Relaxed surfaces of MgCN2 (R-3m)

Miller indices refer to the conventional cell with roughly a = 3.3 Å, c = 14.1 Å. A slab's termination, or an adsorbate's site, needn't be the most stable one. Unless it was free, the lattice is the bulk crystal's, which may come from another functional.

A (11-20) slab (6 C, 6 Mg and 12 N atoms), relaxed in r2SCAN:
24
Lattice="5.0716 0 0 -2.1008 5.2488 0 0 0 22.4803" pbc="T T F"
N 0.455 1.961 7.145
C 1.485 2.624 7.123
N 2.516 3.288 7.145
Mg 0 0 7.411
Mg -1.05 2.624 8.65
C 2.536 0 8.828
N 3.643 0.511 8.832
N -0.672 4.738 8.832
N 0.357 2.15 10.395
C 1.485 2.624 10.398
N 2.614 3.098 10.395
Mg 0 0 10.506
Mg -1.05 2.624 11.974
C 2.536 0 12.083
N 3.664 0.474 12.085
N -0.693 4.775 12.085
N 0.379 2.113 13.648
N 2.592 3.136 13.648
C 1.485 2.624 13.653
Mg 0 0 13.83
Mg -1.05 2.624 15.07
N 3.566 0.664 15.335
N -0.596 4.585 15.335
C 2.536 0 15.358

A (11-20) slab with H added as an adsorbate (12 C, 1 H, 12 Mg and 24 N atoms, net moment 1 μB), relaxed in r2SCAN with the first 24 atoms held:
49
Lattice="2.9708 5.2488 0 -7.1724 5.2488 0 0 0 22.4803" pbc="T T F"
N 0.455 1.961 5.895
C -3.586 2.624 5.873
C 1.485 2.624 5.873
N -2.556 3.288 5.895
N -1.646 7.21 5.895
N -4.656 8.537 5.895
Mg 0 0 6.161
Mg -2.101 5.249 6.161
Mg -1.05 2.624 7.4
Mg -3.151 7.873 7.4
N -5.743 4.738 7.582
N -0.672 4.738 7.582
C -4.637 5.249 7.578
C 0.435 5.249 7.578
N -3.53 5.76 7.582
N 1.542 5.76 7.582
N 0.357 2.15 9.145
C -3.586 2.624 9.148
C 1.485 2.624 9.148
N -2.458 3.098 9.145
N -1.744 7.399 9.145
N -4.559 8.347 9.145
Mg 0 0 9.256
Mg -2.101 5.249 9.256
Mg -1.063 2.619 10.724
Mg -3.153 7.869 10.735
N -0.706 4.777 10.849
C -4.642 5.247 10.843
C 0.424 5.244 10.834
N -3.516 5.723 10.824
N 1.556 5.711 10.824
N -5.771 4.773 10.861
N 0.365 2.091 12.407
C 1.469 2.608 12.401
N -2.481 3.091 12.366
N -1.755 7.383 12.442
C -0.637 7.873 12.415
N -4.6 8.375 12.387
Mg 2.929 5.237 12.542
Mg -2.148 5.235 12.594
Mg -1.078 2.604 13.811
C -4.522 5.003 13.917
Mg -3.209 7.852 13.859
N -0.617 4.566 14.095
C 0.417 5.223 14.117
N -3.673 5.891 14.082
N 1.455 5.881 14.096
N -5.768 4.614 14.264
H -6.123 5.179 15.052

A (11-20) slab with H added as an adsorbate (12 C, 1 H, 12 Mg and 24 N atoms, net moment 1 μB), relaxed in r2SCAN with the first 24 atoms held:
49
Lattice="2.9708 5.2488 0 -7.1724 5.2488 0 0 0 22.4803" pbc="T T F"
N 0.455 1.961 5.895
C -3.586 2.624 5.873
C 1.485 2.624 5.873
N -2.556 3.288 5.895
N -1.646 7.21 5.895
N -4.656 8.537 5.895
Mg 0 0 6.161
Mg -2.101 5.249 6.161
Mg -1.05 2.624 7.4
Mg -3.151 7.873 7.4
N -5.743 4.738 7.582
N -0.672 4.738 7.582
C -4.637 5.249 7.578
C 0.435 5.249 7.578
N -3.53 5.76 7.582
N 1.542 5.76 7.582
N 0.357 2.15 9.145
C -3.586 2.624 9.148
C 1.485 2.624 9.148
N -2.458 3.098 9.145
N -1.744 7.399 9.145
N -4.559 8.347 9.145
Mg 0 0 9.256
Mg -2.101 5.249 9.256
Mg -1.061 2.619 10.725
Mg -3.156 7.868 10.735
N -0.709 4.775 10.845
C -4.644 5.247 10.842
C 0.421 5.242 10.833
N -3.52 5.723 10.812
N 1.553 5.709 10.825
N -5.772 4.768 10.876
N 0.361 2.108 12.386
C 1.468 2.618 12.401
N -2.488 3.087 12.379
N -1.752 7.361 12.439
C -0.633 7.847 12.413
N -4.598 8.379 12.404
Mg 2.944 5.244 12.539
Mg -2.165 5.215 12.592
Mg -1.062 2.607 13.819
Mg -3.192 7.816 13.845
N -3.712 5.797 13.978
N -0.618 4.576 14.089
C 0.416 5.232 14.115
N 1.456 5.887 14.1
N -5.836 4.62 14.33
C -4.844 5.568 14.45
H -6.551 4.884 15.005

A (11-20) slab (12 C, 12 Mg and 24 N atoms), relaxed in HSE06+D4 with the first 24 atoms held:
48
Lattice="2.9708 5.2488 0 -7.1724 5.2488 0 0 0 22.4803" pbc="T T F"
N 0.455 1.961 5.895
C -3.586 2.624 5.873
C 1.485 2.624 5.873
N -2.556 3.288 5.895
N -1.646 7.21 5.895
N -4.656 8.537 5.895
Mg 0 0 6.161
Mg -2.101 5.249 6.161
Mg -1.05 2.624 7.4
Mg -3.151 7.873 7.4
N -5.743 4.738 7.582
N -0.672 4.738 7.582
C -4.637 5.249 7.578
C 0.435 5.249 7.578
N -3.53 5.76 7.582
N 1.542 5.76 7.582
N 0.357 2.15 9.145
C -3.586 2.624 9.148
C 1.485 2.624 9.148
N -2.458 3.098 9.145
N -1.744 7.399 9.145
N -4.559 8.347 9.145
Mg 0 0 9.256
Mg -2.101 5.249 9.256
Mg -1.05 2.624 10.713
Mg -3.151 7.873 10.713
N -5.76 4.773 10.822
N -0.688 4.773 10.822
C -4.637 5.249 10.82
C 0.435 5.249 10.82
N -3.514 5.725 10.822
N 1.558 5.725 10.822
N 0.383 2.113 12.38
C -3.586 2.624 12.385
C 1.485 2.624 12.385
N -2.484 3.136 12.38
N -1.718 7.361 12.38
N -4.585 8.385 12.38
Mg 0 0 12.557
Mg -2.101 5.249 12.557
Mg -1.05 2.624 13.792
Mg -3.151 7.873 13.792
N -5.662 4.584 14.056
N -0.59 4.584 14.056
C -4.637 5.249 14.079
C 0.435 5.249 14.079
N -3.612 5.914 14.056
N 1.46 5.914 14.056

A (11-20) slab with H added as an adsorbate (12 C, 1 H, 12 Mg and 24 N atoms, net moment 1 μB), relaxed in HSE06+D4 with the first 24 atoms held:
49
Lattice="2.9708 5.2488 0 -7.1724 5.2488 0 0 0 22.4803" pbc="T T F"
N 0.455 1.961 5.895
C -3.586 2.624 5.873
C 1.485 2.624 5.873
N -2.556 3.288 5.895
N -1.646 7.21 5.895
N -4.656 8.537 5.895
Mg 0 0 6.161
Mg -2.101 5.249 6.161
Mg -1.05 2.624 7.4
Mg -3.151 7.873 7.4
N -5.743 4.738 7.582
N -0.672 4.738 7.582
C -4.637 5.249 7.578
C 0.435 5.249 7.578
N -3.53 5.76 7.582
N 1.542 5.76 7.582
N 0.357 2.15 9.145
C -3.586 2.624 9.148
C 1.485 2.624 9.148
N -2.458 3.098 9.145
N -1.744 7.399 9.145
N -4.559 8.347 9.145
Mg 0 0 9.256
Mg -2.101 5.249 9.256
Mg -1.061 2.618 10.704
Mg -3.152 7.871 10.714
N -5.766 4.775 10.842
N -0.699 4.778 10.827
C -4.641 5.248 10.829
C 0.426 5.244 10.817
N -3.519 5.722 10.81
N 1.553 5.71 10.809
N -2.482 3.093 12.34
N 0.372 2.092 12.375
C 1.471 2.609 12.368
N -1.748 7.385 12.41
C -0.634 7.875 12.385
N -4.603 8.378 12.355
Mg 2.934 5.238 12.506
Mg -2.148 5.236 12.569
Mg -1.073 2.602 13.769
Mg -3.205 7.862 13.811
C -4.517 5.014 13.88
N -0.602 4.561 14.053
C 0.423 5.223 14.078
N -3.685 5.912 14.053
N 1.454 5.884 14.059
N -5.763 4.616 14.222
H -6.128 5.167 15.009
